Relaxed structures from a DFT study of O on N's site in a stack of amorphous HfO2 between TiN(111) electrodes with 5.2 more O per nm²

They can include metastable forms and reference structures, such as a clean host or a free molecule. Learned potentials proposed many of the starting structures, and made any amorphous part.

A periodic cell (Hf53N44O119Ti60), relaxed in r2SCAN:
276
Lattice="10.79 0 0 0.415 10.782 0 -0.3295 0.1799 26.0816" pbc="T T T"
Ti 8.002 1.765 0.045
Ti 8.867 4.626 0.011
Ti 7.579 9.722 0.047
Ti 5.878 3.935 0.081
Ti 6.666 6.771 0.059
Ti 4.71 8.956 0.063
N 8.433 0.091 1.135
N 0.505 0.803 1.116
N 3.386 1.515 1.117
N 6.304 2.227 1.121
N 1.321 3.692 1.089
N 4.203 4.426 1.093
N 7.164 5.101 1.136
N 10.053 5.843 1.125
N 2.174 6.572 1.089
N 7.961 8 1.126
N 10.872 8.706 1.09
N 2.995 9.468 1.087
N 9.217 2.973 1.153
N 5.056 7.287 1.179
N 5.921 10.178 1.154
Ti 6.726 0.575 2.325
Ti 9.645 1.282 2.297
Ti 1.741 2.004 2.305
Ti 4.648 2.723 2.303
Ti 7.548 3.44 2.332
Ti 10.465 4.171 2.314
Ti 2.575 4.893 2.279
Ti 5.464 5.603 2.323
Ti 8.392 6.315 2.307
Ti 0.496 7.048 2.269
Ti 3.406 7.754 2.303
Ti 6.319 8.485 2.329
Ti 9.233 9.201 2.336
Ti 1.335 9.928 2.295
Ti 4.232 10.645 2.313
N 2.158 0.341 3.567
N 5.065 1.052 3.584
N 7.979 1.768 3.595
N 0.087 2.487 3.571
N 2.985 3.206 3.556
N 5.898 3.916 3.583
N 8.809 4.634 3.588
N 0.91 5.363 3.557
N 3.814 6.09 3.564
N 6.733 6.798 3.581
N 9.631 7.525 3.576
N 1.747 8.248 3.553
N 4.653 8.981 3.581
N 7.574 9.673 3.605
N 10.464 10.393 3.587
Ti 8.372 0.174 4.828
Ti 0.488 0.801 4.826
Ti 1.336 3.674 4.843
Ti 4.239 4.408 4.789
Ti 7.161 5.133 4.841
Ti 10.03 5.855 4.822
Ti 2.147 6.549 4.799
Ti 5.058 7.303 4.846
Ti 7.917 7.931 4.822
Ti 10.964 8.695 4.8
Ti 3.002 9.458 4.848
Ti 5.922 10.165 4.85
Ti 3.407 1.524 4.861
Ti 6.292 2.24 4.862
Ti 9.227 2.949 4.867
N 6.738 0.588 6.007
N 9.621 1.3 6.035
N 1.748 2.025 6.036
N 4.644 2.713 6.029
N 2.556 4.869 5.957
N 5.5 5.629 5.992
N 8.371 6.293 6.009
N 0.497 7.052 5.978
N 3.412 7.778 6.012
O 9.245 9.206 6.026
N 1.307 9.886 6.035
N 7.562 3.44 6.065
N 10.467 4.152 6.07
N 6.336 8.484 6.07
N 4.24 10.659 6.074
Ti 3.788 6.027 7.042
Ti 2.091 0.329 7.138
Ti 3.038 3.285 7.141
Ti 5.829 3.954 7.142
Ti 0.926 5.429 7.123
Ti 9.623 7.452 7.077
Ti 1.785 8.191 7.124
Ti 5.159 1.026 7.196
Ti 7.952 1.741 7.219
Ti 0.085 2.417 7.189
Ti 8.802 4.698 7.212
Ti 6.749 6.762 7.196
Ti 4.675 8.989 7.181
Ti 7.567 9.748 7.172
Ti 10.468 10.481 7.214
O 1.357 3.715 8.302
O 5.031 7.259 8.317
O 3.395 1.528 8.364
O 6.314 2.397 8.409
O 4.199 4.536 8.413
O 7.12 5.026 8.444
O 10.04 5.928 8.428
O 2.863 9.444 8.402
O 6.048 10.051 8.447
O 9.191 2.86 8.493
O 10.917 8.702 8.479
O 2.264 6.342 8.581
O 8.12 8.13 8.589
O 8.466 0.11 8.727
O 0.404 0.725 8.714
Hf 3.996 6.434 9.792
Hf 9.908 7.466 9.85
Hf 1.467 9.877 9.858
Hf 6.78 3.721 10.029
Hf 9.531 1.553 10.061
Hf 1.264 4.505 10.104
Hf 7.159 9.381 10.123
Hf 3.623 1.361 10.258
O 10.748 3.128 10.627
O 7.681 2.003 10.771
O 5.348 5.179 10.752
O 0.283 6.132 10.822
O 5.588 10.818 10.849
O 5.087 2.615 10.859
O 3.076 7.878 10.876
O 5.792 8.111 10.909
O 3.07 10.527 10.902
O 2.463 2.884 11.094
O 0.464 8.621 11.078
O 8.132 5.034 11.189
O 8.518 8.001 11.197
O 0.166 0.557 11.438
O 2.737 5.416 11.351
Hf 4.435 9.234 11.929
O 7.874 10.305 11.902
Hf 6.277 1.298 12.177
Hf 4.106 3.976 12.177
Hf 6.623 5.98 12.242
Hf 1.51 7.102 12.16
Hf 0.799 2.654 12.57
O 9.45 2.437 12.672
O 0.298 4.553 12.873
Hf 9.042 4.424 12.989
O 2.491 8.913 12.994
Hf 8.803 8.843 13.094
O 2.284 1.112 13.173
Hf 1.234 10.508 13.336
O 5.316 10.564 13.348
O 5.125 5.217 13.408
O 10.588 7.706 13.423
O 4.782 2.433 13.47
O 7.432 7.363 13.549
O 4.812 7.939 13.514
O 2.62 3.77 13.774
O 10.014 10.407 13.762
O 6.987 1.404 14.149
O 2.047 6.575 14.165
O 0.323 1.635 14.435
Hf 6.301 3.687 14.435
Hf 9.104 1.485 14.515
O 8.423 3.434 14.719
Hf 3.133 2.029 14.802
O 9.356 5.667 14.784
Hf 3.273 8.218 14.845
O 7.768 9.531 14.893
Hf 6.12 10.814 15.125
Hf 6.216 7.387 15.181
O 2.017 9.885 15.195
Hf 0.115 6.761 15.314
Hf 2.893 4.983 15.53
O 6.664 5.474 15.635
O 4.599 3.835 15.69
O 4.263 6.631 15.693
O 5.111 9.089 15.795
O 4.224 0.976 16.11
O 10.261 8.554 16.107
O 1.002 5.12 16.267
O 2.32 2.844 16.419
Hf 8.535 4.663 16.434
O 8.77 1.015 16.502
O 1.871 7.51 16.509
O 6.981 3.2 16.721
Hf 8.706 9.71 16.839
O 7.247 8.079 16.951
Hf 1.24 9.416 17.007
O 9.902 3.352 17.289
O 6.871 10.756 17.264
O 9.782 6.117 17.393
Hf 5.466 4.692 17.53
O 3.38 5.121 17.577
O 1.579 0.471 17.664
O 3.382 9.044 17.729
O 10.436 10.318 17.913
O 7.364 5.359 17.966
Hf 5.442 9.201 17.958
Hf 10.525 1.534 18.062
Hf 3.16 1.871 18.134
Hf 7.133 1.827 18.231
Hf 3.031 7.022 18.229
O 5.147 2.769 18.285
Hf 0.411 4.724 18.261
O 5.11 7.093 18.267
Hf 8.266 7.049 18.574
O 8.595 9.119 18.833
O 1.074 2.828 19.002
O 1.211 8.672 18.983
O 4.557 10.845 18.987
O 8.981 1.626 19.326
O 1.597 5.984 19.373
Hf 2.657 10.137 19.556
O 7.233 3.381 19.736
O 5.117 5.026 19.748
O 6.253 1.098 19.91
O 9.852 4.659 19.857
O 5.96 8.846 19.914
Hf 10.29 9.433 19.946
O 3.389 2.74 20.009
O 0.482 0.341 20.075
O 3.427 7.832 20.147
O 7.486 6.603 20.316
Hf 5.327 3.063 20.456
Hf 5.371 6.849 20.553
Hf 1.766 1.916 20.905
Hf 8.866 3.135 20.863
Hf 5.565 10.596 20.988
Hf 9.471 6.333 21.159
O 0.07 7.848 21.186
Hf 1.927 6.801 21.259
O 3.221 10.819 21.486
O -0.092 2.614 21.854
O 4.918 1.597 22.017
O 3.655 6.039 21.978
O 10.066 10.2 21.999
O 8.501 4.718 22.172
O 0.595 5.521 22.166
O 7.298 10.233 22.203
O 7.754 2.099 22.357
O 2.491 3.326 22.435
O 5.609 4.059 22.404
O 6.218 6.823 22.462
O 5.043 9.127 22.468
O 8.846 7.647 22.617
O 1.877 8.413 22.556
Hf 8.45 0.425 23.222
Hf 7.039 8.51 23.201
Hf 10.696 8.579 23.25
Hf 0.672 3.8 23.338
Hf 3.763 4.633 23.377
Hf 7.079 5.276 23.441
Hf 3.338 9.526 23.351
Hf 5.949 2.261 23.548
O 8.882 9.444 24.498
O 2.182 5.006 24.642
O 0.952 9.95 24.615
O 6.587 0.706 24.69
O 4.355 2.955 24.71
O 7.147 3.623 24.742
O 5.161 5.625 24.708
O 9.291 1.418 24.8
O 1.307 2.316 24.769
O 10.133 4.325 24.805
O 7.93 6.493 24.819
O 0.131 7.27 24.788
O 3.224 8.058 24.813
O 3.89 10.813 24.803
O 6.077 8.652 24.937
Ti 1.79 0.575 25.996
Ti 0.567 5.594 26.04
Ti 3.523 6.351 26.042
Ti 4.696 1.208 26.075
Ti 10.519 2.635 26.07
Ti 2.64 3.336 26.063
Ti 9.275 7.653 26.07
Ti 1.442 8.432 26.051
Ti 10.197 10.567 26.055
